Relaxed surfaces of PtCa3Ag8V16O48 (P4)

Miller indices refer to the conventional cell with roughly a = 10.4 Å, c = 10.0 Å. A slab's termination, or an adsorbate's site, needn't be the most stable one. Unless it was free, the lattice is the bulk crystal's, which may come from another functional.

A (001) slab (16 Ag, 6 Ca, 96 O, 2 Pt and 32 V atoms), relaxed in r2SCAN with the first 81 atoms held:
152
Lattice="10.3595 0 0 0 10.3595 0 0 0 34.9716" pbc="T T F"
Ag 2.573 2.565 12.409
Ag 7.794 2.573 12.409
Ca 5.18 5.18 12.417
Ag 2.565 7.787 12.409
Ag 7.787 7.794 12.409
Pt 0 0 13.63
O 1.901 0.565 13.704
O 9.794 1.901 13.704
O 4.409 3.226 13.746
O 7.133 4.409 13.746
O 3.226 5.95 13.746
O 5.95 7.133 13.746
O 0.565 8.458 13.704
O 8.458 9.794 13.704
O 6.391 1.262 14.227
O 1.262 3.969 14.227
O 9.097 6.391 14.227
O 3.969 9.097 14.227
V 5.129 2.326 14.937
V 8.033 5.129 14.937
V 2.326 5.23 14.937
V 5.23 8.033 14.937
V 7.482 0.06 14.96
V 0.06 2.877 14.96
V 10.3 7.482 14.96
V 2.877 10.3 14.96
O 3.884 1.233 15.648
O 9.127 3.884 15.648
O 1.233 6.475 15.648
O 6.475 9.127 15.648
O 8.348 0.794 16.147
O 0.794 2.011 16.147
O 5.823 3.214 16.144
O 3.214 4.536 16.144
O 7.146 5.823 16.144
O 4.536 7.146 16.144
O 9.566 8.348 16.147
O 2.011 9.566 16.147
Ag 2.597 2.612 17.486
Ag 7.747 2.597 17.486
Ca 5.18 5.18 17.484
Ag 7.763 7.747 17.486
Ag 2.612 7.763 17.486
Ca 0 0 17.555
O 1.993 0.639 18.675
O 9.721 1.993 18.675
O 4.418 3.246 18.748
O 7.114 4.418 18.748
O 3.246 5.941 18.748
O 5.941 7.114 18.748
O 0.639 8.367 18.675
O 8.367 9.721 18.675
O 6.33 1.244 19.159
O 1.244 4.03 19.159
O 9.115 6.33 19.159
O 4.03 9.115 19.159
V 7.45 0.033 19.896
V 5.136 2.321 19.932
V 0.033 2.909 19.896
V 8.038 5.136 19.932
V 2.321 5.223 19.932
V 10.326 7.45 19.896
V 5.223 8.038 19.932
V 2.909 10.326 19.896
O 3.917 1.248 20.677
O 9.112 3.917 20.677
O 1.248 6.442 20.677
O 6.442 9.112 20.677
O 8.309 0.832 21.024
O 0.832 2.05 21.024
O 9.528 8.309 21.024
O 2.05 9.528 21.024
O 5.858 3.207 21.134
O 3.207 4.502 21.134
O 7.152 5.858 21.134
O 4.502 7.152 21.134
Ag 2.573 2.565 22.385
Ag 7.794 2.573 22.385
Ca 5.18 5.18 22.393
Ag 2.565 7.787 22.385
Ag 7.787 7.794 22.385
Ag 7.797 2.464 7.858
Ag 2.563 7.896 7.858
O 9.814 2.055 8.714
O 0.545 8.305 8.714
O 2.079 0.525 8.795
O 8.28 9.834 8.795
O 7.065 4.286 8.909
O 3.295 6.074 8.909
O 4.249 3.297 9.044
O 6.111 7.063 9.044
O 1.285 4.103 9.146
O 9.074 6.257 9.146
O 6.231 1.288 9.165
O 4.129 9.072 9.165
Ca 0 0 9.873
V 0.092 3.043 9.887
V 10.267 7.316 9.887
V 7.316 0.085 9.952
V 7.964 5.139 9.975
V 2.395 5.221 9.975
V 3.044 10.275 9.952
V 5.076 2.378 10.053
V 5.284 7.982 10.053
O 9.147 3.961 10.691
O 1.212 6.399 10.691
O 3.952 1.181 10.831
O 6.407 9.178 10.831
O 8.344 0.844 11.026
O 0.807 2.044 11.002
O 9.553 8.316 11.002
O 2.015 9.515 11.026
O 5.846 3.214 11.294
O 3.186 4.537 11.281
O 7.174 5.822 11.281
O 4.514 7.145 11.294
Pt 0 0 23.539
O 1.893 0.552 23.629
O 9.805 1.896 23.63
O 0.555 8.464 23.63
O 8.466 9.808 23.629
O 4.408 3.345 23.978
O 7.016 4.45 24.007
O 3.343 5.909 24.007
O 5.952 7.015 23.978
O 6.378 1.33 24.097
O 3.981 9.029 24.097
O 1.319 3.924 24.215
O 9.041 6.436 24.215
V 7.524 0.166 24.871
V 0.092 2.803 24.929
V 10.268 7.557 24.929
V 2.836 10.193 24.871
V 5.117 2.211 24.976
V 8.146 5.133 25.022
V 2.213 5.226 25.022
V 5.242 8.148 24.976
O 3.902 1.069 25.64
O 9.267 3.923 25.616
O 1.093 6.437 25.616
O 6.458 9.29 25.64
Ca 5.18 5.18 25.707
O 8.359 0.926 25.989
O 2 9.434 25.989
O 0.854 1.991 26.117
O 9.506 8.368 26.117
O 5.677 3.013 26.293
O 4.683 7.347 26.293
O 3.03 4.625 26.356
O 7.33 5.735 26.356
Ag 2.768 2.526 27.105
Ag 7.592 7.833 27.105

A (110) slab (16 Ag, 6 Ca, 96 O, 2 Pt and 32 V atoms), relaxed in r2SCAN with the first 68 atoms held:
152
Lattice="9.9758 0 0 0 14.6506 0 0 0 29.7293" pbc="T T F"
O 1.296 1.926 12.039
O 6.298 1.906 12.031
O 1.254 5.581 12.147
O 3.697 9.309 12.063
O 8.574 9.363 12.064
O 3.693 12.805 12.137
O 8.683 12.776 12.117
O 6.225 5.465 12.159
O 1.254 8.27 12.946
O 3.693 0.935 13.047
O 8.683 0.915 13.076
O 3.198 3.707 13.077
O 8.226 3.673 13.09
O 6.225 8.283 13.063
O 1.777 11.024 13.116
O 1.296 13.814 13.128
O 6.298 13.822 13.108
V 2.487 2.053 13.184
V 7.482 2.052 13.193
O 3.697 6.465 13.185
O 8.574 6.464 13.24
V 2.51 9.402 13.194
V 7.446 9.406 13.235
O 6.709 11.055 13.172
V 2.51 5.333 13.279
V 7.446 5.292 13.283
V 2.487 12.669 13.255
V 7.482 12.66 13.254
Ag 5.035 0.011 14.844
O 1.777 1.914 14.829
O 6.709 1.97 14.798
Ag 9.935 7.331 14.835
O 3.198 9.2 14.82
O 1.777 5.411 14.901
O 6.709 5.355 14.931
Ag 5.035 7.314 14.885
O 8.226 9.213 14.854
O 3.198 12.776 14.909
O 8.226 12.763 14.875
Ag 9.935 14.645 14.894
V 7.446 2.033 16.447
O 3.697 0.861 16.544
O 8.574 0.862 16.489
V 2.51 1.992 16.45
V 2.487 5.272 16.545
V 7.482 5.273 16.537
V 2.487 9.307 16.474
V 7.482 9.316 16.475
V 2.51 12.574 16.535
V 7.446 12.57 16.494
O 8.226 3.652 16.64
O 1.296 8.162 16.601
O 6.298 8.154 16.621
O 6.709 10.921 16.557
O 1.777 10.952 16.613
O 3.198 3.618 16.652
O 3.693 6.39 16.682
O 8.683 6.41 16.653
O 6.225 13.693 16.667
O 1.254 13.706 16.783
O 1.254 1.744 17.583
O 6.225 1.861 17.57
O 3.693 9.17 17.592
O 8.683 9.199 17.612
O 1.296 5.399 17.691
O 6.298 5.419 17.698
O 8.574 12.613 17.666
O 3.697 12.667 17.667
O 8.815 1.777 7.459
Ag 0.115 0.042 7.628
O 6.868 12.863 7.728
O 3.418 5.876 7.784
O 1.625 13.063 7.787
Ag 6.416 0.319 8.016
O 8.396 4.492 8.377
O 2.716 3.281 8.523
O 6.421 2.344 8.746
V 8.113 2.699 8.658
V 2.762 5.115 9.011
V 2.526 13.022 9.143
O 3.606 14.46 9.078
V 2.87 1.683 9.229
V 7.513 12.586 9.223
V 8.118 5.942 9.361
O 8.574 7.901 9.378
O 3.88 8.538 9.407
O 8.759 13.676 9.431
O 1.332 1.196 9.5
O 1.321 6.088 9.549
O 6.499 6.147 9.459
O 8.261 10.81 9.484
O 3.206 11.265 9.483
O 8.783 2.251 10.154
V 8.005 9.249 10.208
V 3.016 9.645 10.161
O 3.825 5.205 10.331
O 1.391 9.116 10.339
O 6.397 9.115 10.444
O 6.281 12.92 10.368
O 1.458 13.172 10.416
O 3.683 1.985 10.626
Ag 5.53 3.665 10.559
O 8.602 5.445 10.824
Ca 5.036 7.002 11.025
Ag 0.188 11.365 10.963
Ca 9.858 0.264 11.114
Pt 1.283 7.255 11.137
Ag 0.137 3.762 11.18
Ag 5.18 11.173 11.189
Ca 4.99 0.103 11.267
Ag 0.137 3.564 18.549
Ca 4.99 7.222 18.462
Ag 5.18 10.803 18.54
Pt 1.283 0.07 18.592
Ca 9.858 7.061 18.616
Ca 5.036 0.323 18.704
Ag 0.188 10.61 18.766
O 8.602 1.881 18.905
O 3.683 5.34 19.103
Ag 5.53 3.661 19.171
O 1.458 8.804 19.314
O 6.397 12.861 19.285
O 3.825 2.12 19.398
O 6.281 9.055 19.362
O 1.391 12.86 19.39
V 8.005 12.727 19.521
O 8.783 5.075 19.576
V 3.016 12.331 19.568
O 1.321 1.237 20.18
O 1.332 6.129 20.229
O 3.206 10.711 20.246
O 8.261 11.166 20.245
O 6.499 1.179 20.27
O 8.759 8.3 20.298
O 3.88 13.438 20.322
V 8.118 1.383 20.368
O 8.574 14.075 20.351
V 2.87 5.643 20.5
V 7.513 9.39 20.506
V 2.526 8.953 20.586
V 2.762 2.21 20.718
O 3.606 7.515 20.651
O 6.421 4.982 20.984
V 8.113 4.627 21.071
O 2.716 4.044 21.206
O 8.396 2.833 21.352
Ag 6.416 7.006 21.714
O 3.418 1.45 21.945
O 1.625 8.913 21.942
O 6.868 9.113 22.002
Ag 0.115 7.283 22.101
O 8.815 5.548 22.27

A (001) slab (16 Ag, 6 Ca, 96 O, 2 Pt and 32 V atoms), relaxed in r2SCAN with the first 76 atoms held:
152
Lattice="10.3595 0 0 0 10.3595 0 0 0 33.7582" pbc="T T F"
O 1.993 0.639 12.555
O 9.721 1.993 12.555
O 4.418 3.246 12.628
O 7.114 4.418 12.628
O 3.246 5.941 12.628
O 5.941 7.114 12.628
O 0.639 8.367 12.555
O 8.367 9.721 12.555
O 6.33 1.244 13.039
O 1.244 4.03 13.039
O 9.115 6.33 13.039
O 4.03 9.115 13.039
V 7.45 0.033 13.776
V 5.136 2.321 13.812
V 0.033 2.909 13.776
V 8.038 5.136 13.812
V 2.321 5.223 13.812
V 10.326 7.45 13.776
V 5.223 8.038 13.812
V 2.909 10.326 13.776
O 3.917 1.248 14.556
O 9.112 3.917 14.556
O 1.248 6.442 14.556
O 6.442 9.112 14.556
O 8.309 0.832 14.904
O 0.832 2.05 14.904
O 9.528 8.309 14.904
O 2.05 9.528 14.904
O 5.858 3.207 15.013
O 3.207 4.502 15.013
O 7.152 5.858 15.013
O 4.502 7.152 15.013
Ag 2.573 2.565 16.265
Ag 7.794 2.573 16.265
Ca 5.18 5.18 16.272
Ag 2.565 7.787 16.265
Ag 7.787 7.794 16.265
Pt 0 0 17.486
O 1.901 0.565 17.56
O 9.794 1.901 17.56
O 4.409 3.226 17.602
O 7.133 4.409 17.602
O 3.226 5.95 17.602
O 5.95 7.133 17.602
O 0.565 8.458 17.56
O 8.458 9.794 17.56
O 6.391 1.262 18.083
O 1.262 3.969 18.083
O 9.097 6.391 18.083
O 3.969 9.097 18.083
V 7.482 0.06 18.816
V 5.129 2.326 18.793
V 0.06 2.877 18.816
V 8.033 5.129 18.793
V 2.326 5.23 18.793
V 10.3 7.482 18.816
V 5.23 8.033 18.793
V 2.877 10.3 18.816
O 3.884 1.233 19.504
O 9.127 3.884 19.504
O 1.233 6.475 19.504
O 6.475 9.127 19.504
O 8.348 0.794 20.003
O 0.794 2.011 20.003
O 5.823 3.214 19.999
O 3.214 4.536 19.999
O 7.146 5.823 19.999
O 4.536 7.146 19.999
O 9.566 8.348 20.003
O 2.011 9.566 20.003
Ag 2.597 2.612 21.341
Ag 7.747 2.597 21.341
Ca 5.18 5.18 21.339
Ag 7.763 7.747 21.341
Ag 2.612 7.763 21.341
Ca 0 0 21.411
Pt 0 0 7.508
O 1.875 0.493 7.536
O 9.867 1.875 7.536
O 0.493 8.485 7.536
O 8.485 9.867 7.536
O 4.525 3.24 7.786
O 7.119 4.525 7.786
O 3.24 5.834 7.786
O 5.834 7.119 7.786
O 6.393 1.207 8.152
O 1.207 3.966 8.152
O 9.153 6.393 8.152
O 3.966 9.153 8.152
V 7.502 0.062 8.829
V 0.062 2.857 8.829
V 10.298 7.502 8.829
V 2.857 10.298 8.829
V 5.165 2.308 8.885
V 2.308 5.195 8.885
V 8.051 5.165 8.885
V 5.195 8.051 8.885
O 3.835 1.216 9.548
O 9.144 3.835 9.548
O 1.216 6.524 9.548
O 6.524 9.144 9.548
O 8.377 0.816 10.03
O 0.816 1.982 10.03
O 9.544 8.377 10.03
O 1.982 9.544 10.03
O 5.907 3.182 10.138
O 3.182 4.452 10.138
O 7.178 5.907 10.138
O 4.452 7.178 10.138
Ca 5.18 5.18 11.199
Ca 0 0 11.316
Ag 2.617 2.587 11.311
Ag 7.773 2.617 11.311
Ag 2.587 7.743 11.311
Ag 7.743 7.773 11.311
O 4.522 3.302 22.735
O 7.058 4.522 22.735
O 3.302 5.838 22.735
O 5.838 7.058 22.735
O 1.462 1.153 22.968
O 6.557 1.314 23.036
O 9.206 1.462 22.968
O 1.314 3.802 23.036
O 9.045 6.557 23.036
O 1.153 8.897 22.968
O 3.802 9.045 23.036
O 8.897 9.206 22.968
V 7.941 0.219 23.721
V 0.219 2.419 23.721
V 10.141 7.941 23.721
V 2.419 10.141 23.721
V 5.162 2.119 23.751
V 2.119 5.198 23.751
V 8.24 5.162 23.751
V 5.198 8.24 23.751
O 3.891 1.019 24.133
O 9.34 3.891 24.133
O 1.019 6.469 24.133
O 6.469 9.34 24.133
Ca 5.18 5.18 24.547
O 5.621 2.955 25.166
O 2.955 4.738 25.166
O 7.405 5.621 25.166
O 4.738 7.405 25.166
O 8.266 0.488 25.28
O 0.488 2.094 25.28
O 9.871 8.266 25.28
O 2.094 9.871 25.28
Ag 2.74 2.484 25.539
Ag 7.876 2.74 25.539
Ag 2.484 7.619 25.539
Ag 7.619 7.876 25.539

A (101) slab (16 Ag, 6 Ca, 96 O, 2 Pt and 32 V atoms), relaxed in r2SCAN with the first 94 atoms held:
152
Lattice="10.3595 0 0 0 14.3818 0 0 0 32.0048" pbc="T T F"
O 9.721 12.673 11.931
O 9.112 1.066 12.038
O 3.207 1.803 11.962
O 5.95 5.494 12.001
O 6.475 8.25 11.988
O 2.011 8.912 12.043
V 5.23 6.969 12.235
V 0.033 14.18 12.175
Ca 5.18 3.165 12.398
Ca 0 10.46 12.507
V 10.3 6.588 12.634
V 5.136 13.781 12.609
O 3.226 4.642 12.821
O 6.33 12.469 12.799
O 5.858 0.871 12.86
O 9.097 5.293 12.862
O 9.566 8.035 12.887
O 1.993 11.698 12.87
O 0.832 14.344 13.583
O 4.536 7.167 13.719
O 1.233 6.34 13.827
O 8.367 10.777 13.757
O 7.133 3.532 13.89
O 3.917 13.525 13.889
Ag 2.573 1.277 14.207
Ag 7.794 1.282 14.201
V 8.033 4.877 14.249
V 2.326 4.95 14.179
V 2.909 12.06 14.216
V 7.45 12.108 14.17
Ag 2.612 8.542 14.258
Ag 7.763 8.531 14.269
O 8.309 13.466 14.429
O 1.262 3.549 14.542
O 4.03 10.677 14.525
O 7.146 6.214 14.637
O 4.409 2.68 14.711
O 0.639 9.802 14.696
O 3.214 5.287 15.529
O 9.794 1.696 15.6
O 9.127 4.473 15.625
O 5.941 8.95 15.618
O 6.442 11.727 15.621
O 2.05 12.268 15.582
V 0.06 3.271 15.828
V 5.223 10.437 15.829
Ca 5.18 6.68 16.048
V 5.129 2.858 16.193
V 10.326 9.989 16.211
O 6.391 1.599 16.42
O 5.823 4.334 16.447
O 3.246 8.106 16.431
O 9.528 11.39 16.428
O 1.901 0.734 16.526
O 9.115 8.67 16.457
Pt 0 0.276 16.865
O 0.794 3.47 17.283
O 4.502 10.632 17.309
O 8.458 14.301 17.311
O 3.884 2.563 17.464
O 7.114 7.008 17.487
O 1.248 9.804 17.472
V 7.482 1.242 17.782
Ag 2.597 4.832 17.831
Ag 7.747 4.821 17.841
V 8.038 8.347 17.842
V 2.321 8.409 17.782
Ag 2.565 11.957 17.771
Ag 7.787 11.963 17.765
V 2.877 1.155 17.865
O 8.348 2.593 18.128
O 1.244 7.014 18.053
O 7.152 9.7 18.207
O 0.565 13.339 18.237
O 3.969 14.162 18.171
O 4.418 6.164 18.3
O 9.721 5.211 19.117
O 3.207 8.723 19.148
O 6.475 0.788 19.174
O 2.011 1.45 19.229
O 9.112 7.985 19.224
O 5.95 12.414 19.187
V 0.033 6.718 19.361
V 5.23 13.889 19.421
Ca 5.18 10.085 19.584
Ca 0 2.998 19.692
V 5.136 6.319 19.795
V 10.3 13.508 19.819
O 6.33 5.007 19.985
O 5.858 7.791 20.045
O 3.226 11.562 20.007
O 9.097 12.213 20.048
O 9.566 0.573 20.073
O 1.993 4.235 20.056
O 0.325 3.174 7.447
O 4.512 10.215 7.473
V 5.101 10.383 8.934
V 10.261 3.124 8.978
O 5.752 11.94 9.116
Ca 5.238 14.118 9.12
O 3.451 1.101 9.308
O 9.075 1.767 9.286
O 6.365 9.154 9.267
O 9.494 4.52 9.411
O 1.84 8.202 9.38
Pt 10.307 7.756 9.638
O 8.379 7.415 10.009
O 1.371 2.8 10.092
O 7.176 0.043 10.183
O 3.784 10.085 10.174
V 2.394 1.414 10.551
V 8.045 1.42 10.633
V 7.468 8.74 10.572
Ag 7.781 5.047 10.663
V 2.861 8.604 10.654
Ag 7.687 12.215 10.686
Ag 2.809 12.041 10.841
O 1.295 0.048 10.872
O 7.018 2.71 10.888
Ag 2.053 4.776 10.901
O 8.394 10.077 10.915
O 3.98 7.246 10.981
O 0.592 6.461 11.058
O 4.403 13.612 11.107
O 0.834 6.838 20.759
O 4.507 14.014 20.87
O 3.868 6.208 21.024
O 1.192 13.28 20.998
O 8.527 3.43 21.072
O 6.98 10.472 21.141
Ag 3.472 1.43 21.324
Ag 2.276 8.411 21.33
V 2.832 4.743 21.445
V 7.528 4.769 21.36
Ag 7.685 8.339 21.376
V 2.258 11.82 21.367
Ag 7.773 1.113 21.477
O 8.328 6.2 21.464
V 7.986 11.835 21.451
O 1.194 10.383 21.665
O 7.192 13.222 21.728
O 3.99 3.454 21.921
O 9.352 8.729 22.628
O 3.163 12.057 22.641
O 6.132 1.744 22.723
O 1.841 4.995 22.651
O 6.573 4.549 22.791
O 9.068 11.529 22.783
V 10.219 10.128 22.933
V 5.4 3.185 23.114
O 0.491 10.022 24.38
O 4.912 3.16 24.618

A (101) slab (16 Ag, 6 Ca, 96 O, 2 Pt and 32 V atoms), relaxed in r2SCAN with the first 94 atoms held:
152
Lattice="10.3595 0 0 0 14.3818 0 0 0 32.0048" pbc="T T F"
O 9.721 12.673 11.931
O 9.112 1.066 12.038
O 3.207 1.803 11.962
O 5.95 5.494 12.001
O 6.475 8.25 11.988
O 2.011 8.912 12.043
V 5.23 6.969 12.235
V 0.033 14.18 12.175
Ca 5.18 3.165 12.398
Ca 0 10.46 12.507
V 10.3 6.588 12.634
V 5.136 13.781 12.609
O 3.226 4.642 12.821
O 6.33 12.469 12.799
O 5.858 0.871 12.86
O 9.097 5.293 12.862
O 9.566 8.035 12.887
O 1.993 11.698 12.87
O 0.832 14.344 13.583
O 4.536 7.167 13.719
O 1.233 6.34 13.827
O 8.367 10.777 13.757
O 7.133 3.532 13.89
O 3.917 13.525 13.889
Ag 2.573 1.277 14.207
Ag 7.794 1.282 14.201
V 8.033 4.877 14.249
V 2.326 4.95 14.179
V 2.909 12.06 14.216
V 7.45 12.108 14.17
Ag 2.612 8.542 14.258
Ag 7.763 8.531 14.269
O 8.309 13.466 14.429
O 1.262 3.549 14.542
O 4.03 10.677 14.525
O 7.146 6.214 14.637
O 4.409 2.68 14.711
O 0.639 9.802 14.696
O 3.214 5.287 15.529
O 9.794 1.696 15.6
O 9.127 4.473 15.625
O 5.941 8.95 15.618
O 6.442 11.727 15.621
O 2.05 12.268 15.582
V 0.06 3.271 15.828
V 5.223 10.437 15.829
Ca 5.18 6.68 16.048
V 5.129 2.858 16.193
V 10.326 9.989 16.211
O 6.391 1.599 16.42
O 5.823 4.334 16.447
O 3.246 8.106 16.431
O 9.528 11.39 16.428
O 1.901 0.734 16.526
O 9.115 8.67 16.457
Pt 0 0.276 16.865
O 0.794 3.47 17.283
O 4.502 10.632 17.309
O 8.458 14.301 17.311
O 3.884 2.563 17.464
O 7.114 7.008 17.487
O 1.248 9.804 17.472
V 7.482 1.242 17.782
Ag 2.597 4.832 17.831
Ag 7.747 4.821 17.841
V 8.038 8.347 17.842
V 2.321 8.409 17.782
Ag 2.565 11.957 17.771
Ag 7.787 11.963 17.765
V 2.877 1.155 17.865
O 8.348 2.593 18.128
O 1.244 7.014 18.053
O 7.152 9.7 18.207
O 0.565 13.339 18.237
O 3.969 14.162 18.171
O 4.418 6.164 18.3
O 9.721 5.211 19.117
O 3.207 8.723 19.148
O 6.475 0.788 19.174
O 2.011 1.45 19.229
O 9.112 7.985 19.224
O 5.95 12.414 19.187
V 0.033 6.718 19.361
V 5.23 13.889 19.421
Ca 5.18 10.085 19.584
Ca 0 2.998 19.692
V 5.136 6.319 19.795
V 10.3 13.508 19.819
O 6.33 5.007 19.985
O 5.858 7.791 20.045
O 3.226 11.562 20.007
O 9.097 12.213 20.048
O 9.566 0.573 20.073
O 1.993 4.235 20.056
O 0.325 3.174 7.447
O 4.512 10.216 7.471
V 5.101 10.384 8.933
V 10.262 3.124 8.978
O 5.752 11.941 9.115
Ca 5.237 14.118 9.119
O 3.451 1.1 9.308
O 9.075 1.768 9.287
O 6.366 9.156 9.266
O 9.495 4.52 9.411
O 1.841 8.203 9.38
Pt 10.307 7.759 9.637
O 8.379 7.417 10.009
O 1.372 2.801 10.092
O 7.175 0.043 10.184
O 3.785 10.084 10.174
V 2.393 1.414 10.551
V 8.045 1.421 10.633
V 7.468 8.741 10.572
Ag 7.781 5.05 10.662
V 2.86 8.604 10.653
Ag 7.688 12.217 10.684
Ag 2.81 12.039 10.84
O 1.295 0.048 10.873
O 7.018 2.711 10.889
Ag 2.053 4.778 10.899
O 8.391 10.08 10.917
O 3.98 7.245 10.981
O 0.593 6.461 11.06
O 4.403 13.611 11.108
O 0.831 6.835 20.762
O 4.505 14.024 20.867
O 3.874 6.193 21.027
O 1.199 13.295 20.996
O 8.514 3.404 21.069
O 6.973 10.497 21.141
Ag 3.387 1.412 21.303
Ag 2.239 8.437 21.313
V 2.844 4.727 21.443
V 7.524 4.757 21.359
Ag 7.69 8.347 21.379
V 2.265 11.835 21.37
V 7.976 11.858 21.449
Ag 7.765 1.135 21.473
O 8.319 6.184 21.474
O 1.191 10.411 21.679
O 7.201 13.265 21.705
O 3.997 3.422 21.901
O 9.361 8.751 22.633
O 3.174 12.076 22.64
O 1.859 4.973 22.655
O 6.146 1.726 22.756
O 6.562 4.533 22.786
O 9.051 11.551 22.784
V 10.212 10.155 22.944
V 5.392 3.167 23.109
O 0.475 10.056 24.396
O 4.885 3.156 24.607

A (100) slab (8 Ag, 3 Ca, 48 O, 1 Pt and 16 V atoms), relaxed in r2SCAN with the first 32 atoms held:
76
Lattice="9.9758 0 0 0 10.3595 0 0 0 26.724" pbc="T T F"
O 1.254 1.901 11.321
O 6.225 1.993 11.395
O 3.697 8.348 11.55
O 8.574 8.309 11.587
O 3.198 3.884 11.988
O 8.226 3.917 12.004
O 6.709 6.33 12
O 1.777 6.391 12.018
O 6.225 9.721 12.748
O 1.254 9.794 12.657
O 3.697 0.794 12.767
O 8.574 0.832 12.806
V 2.487 5.129 13.082
V 7.482 5.136 13.077
Ag 9.935 2.573 13.321
Ag 9.935 7.794 13.329
Ag 5.035 2.597 13.368
Ag 5.035 7.747 13.353
V 2.51 0.06 13.633
V 7.446 0.033 13.665
O 1.296 4.409 13.982
O 6.298 4.418 14.002
O 3.693 5.823 13.969
O 8.683 5.858 13.963
O 3.198 9.127 14.64
O 1.777 1.262 14.725
O 8.226 9.112 14.673
O 6.709 1.244 14.786
O 1.296 7.133 15.165
O 6.298 7.114 15.174
O 3.693 3.214 15.292
O 8.683 3.207 15.257
O 1.506 5.661 7.276
O 6.644 6.006 7.363
O 3.947 4.746 7.472
O 8.765 4.407 7.573
V 2.642 5.193 8.291
V 7.623 5.218 8.411
Ag 5.15 7.017 8.539
Ag 0.038 3.003 8.661
O 2.004 3.803 9.396
O 6.76 4.045 9.519
O 3.135 6.585 9.484
O 8.286 6.448 9.585
O 8.516 1.964 9.914
O 3.697 1.743 10.103
O 6.274 8.44 10.058
O 1.227 8.499 10.227
V 2.598 2.788 10.693
V 7.43 2.917 10.692
V 2.475 7.499 10.803
V 7.463 7.453 10.765
Pt 1.118 10.348 10.822
Ca 5.111 10.338 10.919
Ca 9.95 5.208 15.743
Ca 5.022 5.159 15.756
V 2.56 7.95 15.888
V 7.477 8.042 15.916
V 7.48 2.329 16
V 2.402 2.421 15.993
O 3.646 6.899 16.52
O 1.329 3.501 16.6
O 6.344 3.353 16.715
O 8.645 7.087 16.655
O 6.726 9.104 17.083
O 8.168 1.258 17.202
O 1.891 8.943 17.162
O 2.99 1.39 17.292
Ag 4.991 2.036 18.017
Ag 9.898 8.528 18.133
V 7.382 10.343 18.272
V 2.452 10.291 18.355
O 6.266 0.743 19.183
O 3.68 9.788 19.242
O 1.206 0.289 19.304
O 8.398 9.549 19.271
